Relaxed structures from a DFT study of these cases:
- the reaction Al(NH2)* + F* + NH3(g) → Al(NH2)2* + HF(g) at a top Al atom (originally bonded to 5 F) on α-AlF3(01-12) at its fivefold site
- the reaction Al(NH2)2* + F* → Al vacancy + AlF(NH2)2(g) at a top Al atom (originally bonded to 5 F) on α-AlF3(01-12) at its fivefold site
- the reaction Al* + 3 F* → Al vacancy + AlF3(g) at a top Al atom (originally bonded to 5 F) on α-AlF3(01-12) at its fivefold site
- the reaction Al* + 3 F* + 2 NH3(g) → Al vacancy + AlF(NH2)2(g) + 2 HF(g) at a top Al atom (originally bonded to 5 F) on α-AlF3(01-12) at its fivefold site
- the vacancy left by removing a top Al atom (originally bonded to 5 F) and 3 F on α-AlF3(01-12) at its fivefold site
- the etch reaction AlF3(s) + 2 NH3(g) → AlF(NH2)2(g) + 2 HF(g) of bulk AlF3 (R-3c)
- a top Al atom (originally bonded to 5 F) carrying 1 NH2 (the surface has 1 F fewer) on α-AlF3(01-12) at its fivefold site
- a top Al atom (originally bonded to 5 F) carrying 2 NH2 (the surface has 2 F fewer) on α-AlF3(01-12) at its fivefold site

They can include metastable forms and reference structures, such as a clean host or a free molecule. Learned potentials proposed many of the starting structures, and made any amorphous part.

A slab (48 Al, 142 F, 4 H and 2 N atoms), relaxed in r2SCAN+rVV10 with the first 56 atoms held:
196
Lattice="13.872 0 0 0.5614 13.8607 0 0 0 30" pbc="T T F"
F 6.68 0.451 6
F 13.616 0.451 6.001
F 3.353 3.916 6
F 10.285 3.914 6.001
F 6.958 7.379 6.001
F 13.898 7.383 6
F 3.633 10.847 6
F 10.57 10.849 6
F 1.965 0.369 7.363
F 8.901 0.369 7.363
F 3.991 1.794 7.396
F 10.927 1.794 7.397
F 5.574 3.834 7.363
F 12.509 3.834 7.362
F 0.663 5.26 7.395
F 7.6 5.259 7.396
F 2.246 7.3 7.363
F 9.181 7.299 7.362
F 4.272 8.725 7.396
F 11.207 8.725 7.395
F 5.854 10.765 7.363
F 12.791 10.765 7.363
F 0.944 12.19 7.396
F 7.88 12.19 7.396
Al 0.153 0.141 7.579
Al 7.089 0.141 7.579
Al 3.762 3.606 7.579
Al 10.697 3.606 7.58
Al 0.434 7.072 7.579
Al 7.37 7.071 7.579
Al 4.042 10.536 7.579
Al 10.978 10.537 7.579
Al 3.605 0.18 7.966
Al 10.541 0.18 7.967
Al 0.277 3.646 7.966
Al 7.214 3.645 7.967
Al 3.886 7.111 7.966
Al 10.822 7.111 7.965
Al 0.559 10.576 7.966
Al 7.494 10.576 7.966
F 6.93 1.913 8.076
F 13.866 1.913 8.076
F 2.002 3.298 8.083
F 8.938 3.297 8.086
F 3.603 5.378 8.076
F 10.539 5.378 8.075
F 5.611 6.763 8.085
F 12.546 6.763 8.082
F 7.211 8.843 8.075
F 14.147 8.843 8.077
F 2.283 10.227 8.084
F 9.219 10.228 8.083
F 3.883 12.308 8.076
F 10.819 12.308 8.077
F 5.891 13.693 8.084
F 12.827 13.693 8.084
F 4.15 3.341 9.428
F 0.816 6.807 9.422
F 7.745 6.811 9.428
F 4.421 10.27 9.425
F 11.357 10.268 9.417
F 1.105 13.715 9.408
F 8.027 13.738 9.426
F 11.04 3.368 9.457
F 3.297 0.602 9.618
F 10.216 0.602 9.609
F 6.918 4.059 9.629
F 13.844 4.088 9.599
F 3.573 7.533 9.617
F 10.512 7.515 9.619
F 7.177 11 9.616
F 14.115 10.988 9.617
F 12.4 0.583 10.847
F 0.697 2 10.839
F 2.141 4.062 10.845
F 5.459 0.599 10.888
F 7.609 2.02 10.907
F 9.063 4.071 10.938
F 4.278 5.482 10.9
F 5.734 7.532 10.879
F 12.677 7.526 10.874
F 0.938 8.934 10.905
F 7.878 8.953 10.893
F 2.407 10.983 10.88
F 9.34 11.005 10.872
F 4.557 12.413 10.888
F 11.496 12.409 10.855
F 11.216 5.477 10.971
Al 0.278 0.27 11.111
Al 7.215 0.282 11.142
Al 0.549 7.19 11.14
Al 7.487 7.209 11.146
Al 4.161 10.673 11.14
Al 11.092 10.679 11.129
Al 3.884 3.742 11.15
Al 10.812 3.733 11.234
Al 10.683 0.275 11.329
Al 0.421 3.729 11.312
Al 0.691 10.667 11.349
Al 3.746 0.283 11.357
Al 7.359 3.75 11.392
Al 4.024 7.211 11.352
Al 10.959 7.216 11.356
Al 7.631 10.682 11.352
F 12.555 3.343 11.529
F 3.495 2.043 11.621
F 10.42 2.01 11.617
F 5.598 3.426 11.631
F 7.095 5.517 11.63
F 14.057 5.49 11.601
F 2.27 6.887 11.614
F 9.201 6.903 11.622
F 3.776 8.975 11.619
F 10.698 8.991 11.591
F 5.877 10.357 11.619
F 12.808 10.357 11.616
F 7.378 12.444 11.62
F 14.324 12.432 11.606
F 2.553 13.81 11.612
F 9.491 13.798 11.612
F 13.838 0.744 12.84
F 6.909 0.753 12.879
F 3.544 4.202 12.897
F 14.109 7.607 12.902
F 7.155 7.679 12.884
F 3.849 11.144 12.876
F 10.783 11.17 12.867
F 0.916 3.459 13.011
F 10.499 4.103 12.974
F 11.663 13.828 13.041
F 4.123 0.019 13.085
F 7.732 3.492 13.129
F 4.408 6.941 13.077
F 11.373 7.053 13.065
F 1.075 10.374 13.067
F 8.03 10.419 13.076
F 12.747 4.38 13.757
F 11.4 2.12 14.296
F 1.239 12.518 14.311
F 9.089 0.679 14.394
F 2.372 7.54 14.381
F 9.31 7.629 14.374
F 4.533 9.079 14.412
F 11.471 9.148 14.424
F 6.012 11.033 14.406
F 12.945 11.068 14.417
F 8.175 12.565 14.418
Al 0.388 0.382 14.47
Al 7.331 0.436 14.519
F 2.118 0.593 14.469
F 4.136 2.151 14.47
F 5.672 4.048 14.475
F 7.87 5.642 14.495
Al 7.574 7.37 14.531
Al 4.269 10.815 14.52
Al 11.196 10.88 14.519
Al 3.91 3.891 14.564
Al 0.633 7.387 14.564
Al 0.318 3.864 14.74
Al 11.19 3.911 14.69
Al 10.883 0.453 14.834
F 0.847 5.634 14.769
Al 3.888 0.389 14.942
Al 4.144 7.333 14.904
Al 11.066 7.414 14.885
Al 0.844 10.82 14.892
Al 7.773 10.815 14.912
F 0.25 2.051 15.018
Al 7.567 3.864 14.991
F 10.874 5.658 15.038
F 12.666 0.049 15.103
F 5.689 0.111 15.08
F 3.819 5.543 15.15
F 5.94 7.057 15.114
F 7.458 9.017 15.148
F 2.64 10.503 15.094
F 9.575 10.545 15.111
F 4.157 12.449 15.148
F 11.083 12.521 15.134
F 7.199 2.042 15.188
F 2.203 3.649 15.159
F 12.878 7.157 15.162
F 0.559 9.034 15.161
N 9.465 3.577 15.527
H 9.497 2.652 15.961
N 12.742 3.9 16.073
H 9.443 4.191 16.345
F 10.597 0.937 16.417
F 3.614 0.77 16.54
F 7.066 4.301 16.537
F 3.798 7.762 16.476
F 10.738 7.801 16.479
F 7.47 11.248 16.49
F 0.568 11.302 16.462
H 12.66 4.751 16.623
H 12.739 3.144 16.752

A slab (48 Al, 142 F, 4 H and 2 N atoms), relaxed in r2SCAN+rVV10 with the first 56 atoms held:
196
Lattice="13.872 0 0 0.5614 13.8607 0 0 0 30" pbc="T T F"
F 6.68 0.451 6
F 13.616 0.451 6.001
F 3.353 3.916 6
F 10.285 3.914 6.001
F 6.958 7.379 6.001
F 13.898 7.383 6
F 3.633 10.847 6
F 10.57 10.849 6
F 1.965 0.369 7.363
F 8.901 0.369 7.363
F 3.991 1.794 7.396
F 10.927 1.794 7.397
F 5.574 3.834 7.363
F 12.509 3.834 7.362
F 0.663 5.26 7.395
F 7.6 5.259 7.396
F 2.246 7.3 7.363
F 9.181 7.299 7.362
F 4.272 8.725 7.396
F 11.207 8.725 7.395
F 5.854 10.765 7.363
F 12.791 10.765 7.363
F 0.944 12.19 7.396
F 7.88 12.19 7.396
Al 0.153 0.141 7.579
Al 7.089 0.141 7.579
Al 3.762 3.606 7.579
Al 10.697 3.606 7.58
Al 0.434 7.072 7.579
Al 7.37 7.071 7.579
Al 4.042 10.536 7.579
Al 10.978 10.537 7.579
Al 3.605 0.18 7.966
Al 10.541 0.18 7.967
Al 0.277 3.646 7.966
Al 7.214 3.645 7.967
Al 3.886 7.111 7.966
Al 10.822 7.111 7.965
Al 0.559 10.576 7.966
Al 7.494 10.576 7.966
F 6.93 1.913 8.076
F 13.866 1.913 8.076
F 2.002 3.298 8.083
F 8.938 3.297 8.086
F 3.603 5.378 8.076
F 10.539 5.378 8.075
F 5.611 6.763 8.085
F 12.546 6.763 8.082
F 7.211 8.843 8.075
F 14.147 8.843 8.077
F 2.283 10.227 8.084
F 9.219 10.228 8.083
F 3.883 12.308 8.076
F 10.819 12.308 8.077
F 5.891 13.693 8.084
F 12.827 13.693 8.084
F 4.143 3.339 9.42
F 11.063 3.352 9.448
F 0.817 6.805 9.421
F 7.752 6.8 9.425
F 4.422 10.269 9.422
F 11.358 10.265 9.42
F 1.092 13.735 9.421
F 8.029 13.729 9.418
F 3.285 0.603 9.613
F 10.22 0.614 9.611
F 6.911 4.064 9.622
F 13.829 4.076 9.612
F 3.582 7.534 9.617
F 10.521 7.519 9.623
F 7.182 10.994 9.615
F 14.119 11.005 9.614
F 5.451 0.591 10.864
F 12.389 0.6 10.87
F 0.664 2.019 10.871
F 7.6 2.008 10.884
F 2.129 4.066 10.853
F 9.064 4.059 10.906
F 4.281 5.48 10.884
F 11.213 5.476 10.921
F 5.749 7.525 10.883
F 12.681 7.527 10.887
F 7.887 8.938 10.884
F 0.955 8.954 10.87
F 2.414 10.997 10.88
F 9.348 10.987 10.875
F 4.555 12.412 10.882
F 11.49 12.413 10.854
Al 0.268 0.283 11.136
Al 7.204 0.27 11.129
Al 3.878 3.742 11.136
Al 0.562 7.213 11.135
Al 7.5 7.196 11.142
Al 4.166 10.671 11.138
Al 11.101 10.673 11.135
Al 10.812 3.743 11.191
Al 3.738 0.282 11.347
Al 10.674 0.279 11.335
Al 0.415 3.75 11.341
Al 0.699 10.682 11.348
Al 7.637 10.667 11.348
Al 7.353 3.735 11.368
Al 4.035 7.208 11.352
Al 10.971 7.206 11.372
F 3.491 2.044 11.608
F 10.428 2.035 11.63
F 5.595 3.417 11.61
F 12.537 3.422 11.62
F 7.107 5.501 11.627
F 14.049 5.515 11.615
F 2.281 6.889 11.61
F 9.214 6.886 11.621
F 3.781 8.972 11.615
F 10.715 8.974 11.612
F 5.883 10.347 11.609
F 12.818 10.357 11.61
F 7.384 12.43 11.609
F 14.316 12.446 11.61
F 2.545 13.821 11.611
F 9.483 13.811 11.605
F 6.875 0.722 12.859
F 13.83 0.754 12.873
F 3.544 4.2 12.871
F 10.474 4.203 12.945
F 7.205 7.655 12.885
F 14.144 7.704 12.864
F 3.871 11.133 12.873
F 10.801 11.17 12.862
F 0.852 3.47 13.046
F 11.631 13.833 13.048
F 4.118 0.021 13.068
F 7.752 3.448 13.087
F 4.444 6.933 13.067
F 11.359 6.918 13.091
F 1.088 10.422 13.067
F 8.028 10.389 13.067
F 11.226 2.11 14.343
F 5.707 4.088 14.317
F 12.677 4.068 14.283
F 11.501 9.091 14.263
F 2.111 0.645 14.432
F 9.022 0.643 14.39
F 0.945 5.639 14.383
F 2.448 7.574 14.389
F 4.577 9.072 14.41
F 6.026 11.028 14.433
F 8.17 12.518 14.399
F 1.222 12.557 14.389
Al 0.37 0.433 14.522
Al 7.275 0.379 14.501
F 4.236 2.143 14.453
Al 3.97 3.885 14.52
F 7.892 5.586 14.482
Al 7.611 7.328 14.53
Al 0.715 7.389 14.503
F 9.355 7.524 14.483
Al 4.285 10.807 14.52
Al 11.215 10.81 14.506
F 12.958 11.037 14.464
Al 10.905 3.885 14.623
Al 3.869 0.387 14.921
Al 10.826 0.396 14.854
Al 7.445 3.818 14.939
Al 0.525 3.886 14.855
Al 4.196 7.326 14.909
Al 11.156 7.383 14.939
Al 0.865 10.822 14.918
Al 7.794 10.775 14.911
F 5.657 0.019 15.075
F 12.619 0.093 15.107
F 7.059 2.001 15.124
F 0.248 2.08 15.128
F 2.329 3.601 15.113
F 3.878 5.529 15.132
F 5.984 7.018 15.107
F 12.984 7.142 15.115
F 0.611 9.03 15.133
F 7.484 8.979 15.128
F 2.661 10.491 15.085
F 9.594 10.474 15.082
F 4.127 12.45 15.116
F 11.07 12.466 15.112
N 9.273 3.421 15.497
N 11.019 5.542 15.576
H 9.308 2.437 15.763
H 11.869 5.477 16.143
H 10.284 5.622 16.274
F 10.468 0.856 16.427
H 9.242 3.87 16.411
F 13.993 4.346 16.415
F 10.905 8.088 16.45
F 3.594 0.778 16.513
F 6.923 4.272 16.477
F 3.885 7.748 16.487
F 7.52 11.199 16.494
F 0.61 11.265 16.5

A slab (48 Al, 142 F, 4 H and 2 N atoms), relaxed in r2SCAN+rVV10 with the first 56 atoms held:
196
Lattice="13.872 0 0 0.5614 13.8607 0 0 0 30" pbc="T T F"
F 6.68 0.451 6
F 13.616 0.451 6.001
F 3.353 3.916 6
F 10.285 3.914 6.001
F 6.958 7.379 6.001
F 13.898 7.383 6
F 3.633 10.847 6
F 10.57 10.849 6
F 1.965 0.369 7.363
F 8.901 0.369 7.363
F 3.991 1.794 7.396
F 10.927 1.794 7.397
F 5.574 3.834 7.363
F 12.509 3.834 7.362
F 0.663 5.26 7.395
F 7.6 5.259 7.396
F 2.246 7.3 7.363
F 9.181 7.299 7.362
F 4.272 8.725 7.396
F 11.207 8.725 7.395
F 5.854 10.765 7.363
F 12.791 10.765 7.363
F 0.944 12.19 7.396
F 7.88 12.19 7.396
Al 0.153 0.141 7.579
Al 7.089 0.141 7.579
Al 3.762 3.606 7.579
Al 10.697 3.606 7.58
Al 0.434 7.072 7.579
Al 7.37 7.071 7.579
Al 4.042 10.536 7.579
Al 10.978 10.537 7.579
Al 3.605 0.18 7.966
Al 10.541 0.18 7.967
Al 0.277 3.646 7.966
Al 7.214 3.645 7.967
Al 3.886 7.111 7.966
Al 10.822 7.111 7.965
Al 0.559 10.576 7.966
Al 7.494 10.576 7.966
F 6.93 1.913 8.076
F 13.866 1.913 8.076
F 2.002 3.298 8.083
F 8.938 3.297 8.086
F 3.603 5.378 8.076
F 10.539 5.378 8.075
F 5.611 6.763 8.085
F 12.546 6.763 8.082
F 7.211 8.843 8.075
F 14.147 8.843 8.077
F 2.283 10.227 8.084
F 9.219 10.228 8.083
F 3.883 12.308 8.076
F 10.819 12.308 8.077
F 5.891 13.693 8.084
F 12.827 13.693 8.084
F 4.133 3.339 9.418
F 0.809 6.806 9.43
F 7.749 6.811 9.425
F 4.424 10.268 9.424
F 11.352 10.257 9.429
F 1.096 13.727 9.419
F 8.024 13.73 9.418
F 11.054 3.376 9.455
F 3.297 0.607 9.615
F 10.215 0.585 9.602
F 6.909 4.088 9.608
F 13.855 4.071 9.617
F 3.575 7.538 9.616
F 10.525 7.515 9.63
F 7.186 11.001 9.617
F 14.121 10.996 9.618
F 11.492 12.392 10.841
F 5.463 0.607 10.887
F 12.394 0.588 10.884
F 0.689 2.006 10.872
F 7.599 2.021 10.861
F 2.136 4.069 10.882
F 4.274 5.487 10.884
F 11.218 5.482 10.935
F 5.739 7.542 10.882
F 12.675 7.522 10.913
F 0.95 8.943 10.893
F 7.884 8.953 10.887
F 2.414 10.992 10.879
F 9.349 10.994 10.894
F 4.563 12.412 10.874
F 9.058 4.085 10.96
Al 0.278 0.274 11.13
Al 7.214 0.282 11.13
Al 3.875 3.743 11.134
Al 0.553 7.199 11.148
Al 7.492 7.212 11.141
Al 4.166 10.674 11.137
Al 10.821 3.742 11.229
Al 11.102 10.664 11.152
Al 3.749 0.281 11.345
Al 10.674 0.261 11.318
Al 7.338 3.755 11.333
Al 0.422 3.734 11.356
Al 4.028 7.215 11.35
Al 10.962 7.199 11.394
Al 0.699 10.673 11.353
Al 7.637 10.682 11.352
F 10.378 2.017 11.531
F 3.487 2.042 11.618
F 5.581 3.416 11.57
F 12.561 3.387 11.598
F 7.077 5.521 11.609
F 14.051 5.498 11.631
F 2.277 6.889 11.618
F 9.2 6.894 11.63
F 3.777 8.978 11.619
F 10.714 8.971 11.631
F 5.883 10.356 11.617
F 12.821 10.352 11.622
F 7.375 12.446 11.617
F 14.327 12.438 11.617
F 2.56 13.806 11.609
F 9.48 13.797 11.595
F 13.856 0.743 12.869
F 6.959 0.758 12.881
F 3.61 4.21 12.887
F 7.192 7.686 12.886
F 14.127 7.665 12.887
F 3.857 11.145 12.876
F 10.807 11.147 12.9
F 10.608 4.188 12.963
F 11.576 13.697 13.017
F 0.881 3.452 13.068
F 7.58 3.454 13.053
F 4.43 6.95 13.073
F 11.327 6.949 13.133
F 1.097 10.411 13.076
F 8.04 10.413 13.074
F 4.733 13.856 13.056
F 11.348 2.014 13.746
F 2.169 0.632 14.358
F 4.283 2.146 14.377
F 12.746 3.953 14.388
F 0.959 5.605 14.442
F 7.831 5.594 14.38
F 2.41 7.581 14.405
F 4.563 9.083 14.42
F 6.02 11.042 14.402
F 12.967 11.072 14.432
F 1.263 12.541 14.421
F 8.185 12.558 14.381
Al 0.438 0.411 14.496
Al 7.325 0.418 14.529
Al 3.981 3.882 14.541
Al 7.589 7.342 14.53
Al 0.673 7.351 14.529
F 9.329 7.494 14.546
F 11.461 9.115 14.485
Al 4.278 10.819 14.52
F 9.095 0.652 14.614
F 5.716 4.105 14.612
Al 11.224 10.867 14.562
Al 10.931 0.564 14.744
Al 10.998 3.577 14.689
F 9.216 3.363 14.818
Al 3.914 0.399 14.884
Al 0.575 3.846 14.909
Al 7.508 3.837 14.88
Al 4.164 7.339 14.908
Al 0.852 10.794 14.916
Al 7.786 10.811 14.9
Al 11.108 7.227 15.006
F 5.698 0.062 15.086
F 12.666 0.107 15.07
F 2.374 3.551 15.142
F 3.832 5.545 15.114
F 5.967 7.038 15.123
F 12.943 7.036 15.138
F 0.552 9.003 15.134
F 7.49 9.008 15.122
F 2.656 10.491 15.106
F 9.588 10.592 15.138
F 4.151 12.464 15.13
F 0.333 2.019 15.182
F 7.13 2.038 15.164
F 11.154 12.58 15.207
N 10.894 5.314 15.567
N 11.015 2.011 16.088
H 10.046 5.339 16.137
H 11.632 5.299 16.277
F 3.609 0.841 16.461
F 0.237 4.249 16.499
F 7.493 4.251 16.502
F 3.865 7.748 16.493
F 0.567 11.226 16.499
F 7.471 11.257 16.474
F 10.879 7.824 16.561
H 11.853 1.96 16.662
H 10.253 2.116 16.752

A slab (48 Al, 142 F, 4 H and 2 N atoms), relaxed in r2SCAN+rVV10 with the first 56 atoms held:
196
Lattice="13.872 0 0 0.5614 13.8607 0 0 0 30" pbc="T T F"
F 6.68 0.451 6
F 13.616 0.451 6.001
F 3.353 3.916 6
F 10.285 3.914 6.001
F 6.958 7.379 6.001
F 13.898 7.383 6
F 3.633 10.847 6
F 10.57 10.849 6
F 1.965 0.369 7.363
F 8.901 0.369 7.363
F 3.991 1.794 7.396
F 10.927 1.794 7.397
F 5.574 3.834 7.363
F 12.509 3.834 7.362
F 0.663 5.26 7.395
F 7.6 5.259 7.396
F 2.246 7.3 7.363
F 9.181 7.299 7.362
F 4.272 8.725 7.396
F 11.207 8.725 7.395
F 5.854 10.765 7.363
F 12.791 10.765 7.363
F 0.944 12.19 7.396
F 7.88 12.19 7.396
Al 0.153 0.141 7.579
Al 7.089 0.141 7.579
Al 3.762 3.606 7.579
Al 10.697 3.606 7.58
Al 0.434 7.072 7.579
Al 7.37 7.071 7.579
Al 4.042 10.536 7.579
Al 10.978 10.537 7.579
Al 3.605 0.18 7.966
Al 10.541 0.18 7.967
Al 0.277 3.646 7.966
Al 7.214 3.645 7.967
Al 3.886 7.111 7.966
Al 10.822 7.111 7.965
Al 0.559 10.576 7.966
Al 7.494 10.576 7.966
F 6.93 1.913 8.076
F 13.866 1.913 8.076
F 2.002 3.298 8.083
F 8.938 3.297 8.086
F 3.603 5.378 8.076
F 10.539 5.378 8.075
F 5.611 6.763 8.085
F 12.546 6.763 8.082
F 7.211 8.843 8.075
F 14.147 8.843 8.077
F 2.283 10.227 8.084
F 9.219 10.228 8.083
F 3.883 12.308 8.076
F 10.819 12.308 8.077
F 5.891 13.693 8.084
F 12.827 13.693 8.084
F 4.106 3.355 9.442
F 11.08 3.355 9.442
F 0.807 6.809 9.427
F 7.748 6.805 9.424
F 4.418 10.264 9.419
F 11.355 10.272 9.422
F 1.089 13.743 9.431
F 8.047 13.715 9.403
F 3.281 0.603 9.608
F 10.23 0.609 9.613
F 13.869 4.046 9.637
F 6.932 4.086 9.607
F 3.57 7.523 9.617
F 10.5 7.536 9.611
F 7.176 10.987 9.615
F 14.114 10.996 9.619
F 5.468 0.584 10.82
F 7.648 2.003 10.849
F 12.399 0.599 10.898
F 0.682 2.018 10.936
F 9.091 4.078 10.884
F 4.279 5.473 10.917
F 11.217 5.491 10.918
F 5.733 7.516 10.875
F 12.669 7.541 10.862
F 0.936 8.949 10.912
F 7.868 8.934 10.898
F 2.4 10.993 10.874
F 9.337 10.992 10.881
F 4.56 12.402 10.856
F 11.491 12.415 10.862
F 2.125 4.057 10.971
Al 7.214 0.269 11.103
Al 0.543 7.203 11.144
Al 7.48 7.191 11.141
Al 4.153 10.67 11.132
Al 11.093 10.684 11.135
Al 0.284 0.28 11.152
Al 3.891 3.729 11.196
Al 10.828 3.746 11.18
Al 3.757 0.271 11.329
Al 10.679 0.283 11.34
Al 7.377 3.729 11.331
Al 10.954 7.226 11.337
Al 7.622 10.665 11.349
Al 0.418 3.743 11.419
Al 4.016 7.203 11.353
Al 0.691 10.681 11.359
F 5.634 3.342 11.519
F 3.502 2.014 11.616
F 10.424 2.039 11.61
F 12.537 3.413 11.63
F 7.122 5.489 11.613
F 14.024 5.51 11.63
F 2.258 6.89 11.613
F 9.201 6.897 11.613
F 3.765 8.977 11.6
F 10.7 8.993 11.602
F 5.868 10.352 11.616
F 12.807 10.365 11.622
F 7.381 12.431 11.599
F 14.318 12.444 11.626
F 2.563 13.794 11.605
F 9.486 13.805 11.605
F 6.886 0.743 12.823
F 13.852 0.747 12.896
F 3.617 4.147 12.921
F 10.565 4.203 12.945
F 7.139 7.62 12.894
F 14.084 7.647 12.89
F 3.836 11.158 12.865
F 10.783 11.17 12.877
F 7.9 3.464 13.04
F 4.775 13.841 13.028
F 4.403 6.984 13.069
F 11.358 7.021 13.05
F 1.082 10.428 13.088
F 8.003 10.357 13.068
F 11.606 13.819 13.06
F 0.681 3.5 13.194
F 5.843 4.353 13.747
F 11.005 2.128 14.235
F 2.187 0.619 14.262
F 4.473 2.142 14.338
F 9.267 7.626 14.318
F 8.134 12.506 14.267
F 2.349 7.535 14.384
F 4.479 9.108 14.387
F 11.46 9.127 14.433
F 5.989 11.017 14.427
F 12.941 11.063 14.409
Al 0.447 0.432 14.528
Al 7.272 0.362 14.456
F 9.009 0.576 14.485
Al 0.608 7.339 14.544
Al 4.237 10.844 14.517
Al 11.198 10.868 14.525
F 1.217 12.558 14.492
Al 4.277 3.911 14.6
F 0.852 5.601 14.558
Al 7.539 7.408 14.556
Al 10.79 3.87 14.666
Al 3.921 0.441 14.84
Al 7.273 3.842 14.771
F 7.759 5.658 14.772
Al 10.825 0.434 14.862
Al 4.108 7.364 14.9
Al 11.025 7.39 14.856
Al 0.821 10.794 14.932
Al 7.762 10.821 14.891
F 7.103 2.026 14.989
F 2.557 3.551 15.046
F 10.642 5.641 14.987
F 5.695 0.018 15.108
F 12.633 0.218 15.063
Al 0.717 3.829 15.115
F 3.957 5.578 15.104
F 12.829 7.059 15.121
F 5.913 7.166 15.143
F 0.51 8.992 15.132
F 2.617 10.522 15.123
F 9.571 10.552 15.096
F 4.133 12.489 15.106
F 7.477 9.042 15.193
F 11.113 12.505 15.18
F 0.491 1.986 15.307
N 12.534 3.903 15.418
N 9.081 3.621 15.599
F 5.798 3.868 15.908
H 12.574 4.704 16.049
H 9.135 2.71 16.059
H 12.552 3.117 16.072
F 3.568 0.881 16.402
F 10.557 0.991 16.429
H 9.131 4.292 16.367
F 10.674 7.75 16.45
F 3.768 7.806 16.47
F 0.492 11.172 16.518
F 7.511 11.342 16.452
F 0.853 4.241 16.739

A molecule (1 Al, 1 F, 4 H and 2 N atoms), relaxed in r2SCAN+rVV10:
8
pbc="F F F"
Al 0.058 -0.175 -0.515
F 0.233 -0.701 -2.067
N -1.112 -0.991 0.509
H -1.316 -0.769 1.468
H -1.684 -1.762 0.207
N 1.052 1.171 0.021
H 1.724 1.643 -0.561
H 1.044 1.583 0.938
